Relaxed point defects in CaCu3Ti2Ta2O12 (Pn-3)

Each is one defect in a periodic cell, named by the atoms that it adds and removes. Nearby atoms may have rearranged, and its site needn't be the most stable one. Unless it was free, the lattice is the bulk crystal's, which may come from another functional.

One O vacancy (Ca4Cu12O47Ta8Ti8, net moment 2 μB), relaxed in r2SCAN:
79
Lattice="7.5171 7.5171 0 7.5171 0 7.5171 -15.0342 -15.0342 -15.0342" pbc="T T T"
Ca -13.148 -13.196 -13.216
O -7.006 -7.846 -13.144
O -10.966 -13.124 -11.777
O -9.3 -10.678 -11.703
Ta -11.024 -11.22 -11.341
Ti -3.757 -7.501 -11.258
O -5.638 -6.805 -10.905
O -7.121 -9.375 -10.778
O -8.019 -11.591 -9.42
Cu -5.639 -9.36 -9.366
O -3.268 -7.175 -9.395
Cu -1.878 -5.639 -9.382
O -3.248 -4.105 -9.441
O -7.177 -9.388 -8.007
O -4.108 -9.415 -8.006
O -5.632 -11.788 -7.867
O -5.654 -7.034 -7.819
Ti -7.503 -7.513 -7.506
Ta -3.782 -7.52 -7.504
Ti -3.749 -3.761 -7.516
Ta 0.004 -3.77 -7.509
O -1.87 -8.01 -7.186
O -1.901 -3.26 -7.197
O -3.43 -5.625 -7.014
O -0.355 -5.647 -7.013
Cu -1.826 -9.318 -5.692
Ca -5.646 -5.669 -5.666
O -4.327 -10.969 -5.597
O -4.265 -7.872 -5.608
Cu -1.889 -5.665 -5.646
O 0.526 -3.442 -5.594
Cu 1.869 -1.884 -5.603
O 0.5 -0.349 -5.632
O -3.418 -5.63 -4.258
O -0.334 -5.577 -4.258
O -1.941 -3.17 -4.175
O -1.875 -7.973 -4.082
Ti -0.25 -3.702 -3.814
Ta 0.003 -7.49 -3.741
Ti 3.753 0.008 -3.747
O 1.885 0.495 -3.398
O 0.33 -1.914 -3.28
O 3.402 -1.913 -3.274
Cu 1.909 -5.537 -1.955
O -0.508 -7.173 -1.852
O -0.525 -4.09 -1.94
Cu 1.873 -1.986 -1.929
O 4.257 0.339 -1.882
Cu 1.877 1.844 -1.853
Cu 5.63 1.878 -1.87
O 4.257 3.431 -1.885
Ca 5.684 -1.82 -1.805
O 1.883 -4.272 -0.48
O 0.342 -1.87 -0.516
O 3.408 -1.897 -0.512
O 1.862 0.501 -0.324
Ta -0.006 -3.759 -0.008
Ti 0.003 -0.014 -0.001
Ta 3.745 -0.021 0.004
Ti 3.751 3.739 -0.001
O 5.642 -0.497 0.342
O 5.627 4.253 0.32
O 4.097 1.887 0.504
O 7.182 1.873 0.499
Cu 5.603 -1.819 1.842
O 3.222 -3.431 1.851
Cu 1.876 -1.872 1.876
O 3.235 -0.334 1.908
Cu 5.639 1.849 1.862
O 8.056 4.089 1.861
O 7.17 1.907 3.258
O 5.6 -0.457 3.429
Ta 7.515 0.011 3.77
Ti 7.598 3.753 3.779
Ta 11.209 3.76 3.767
O 9.379 3.22 4.132
O 10.881 5.666 4.257
O 7.005 0.347 5.654
Ca 13.119 5.68 5.696
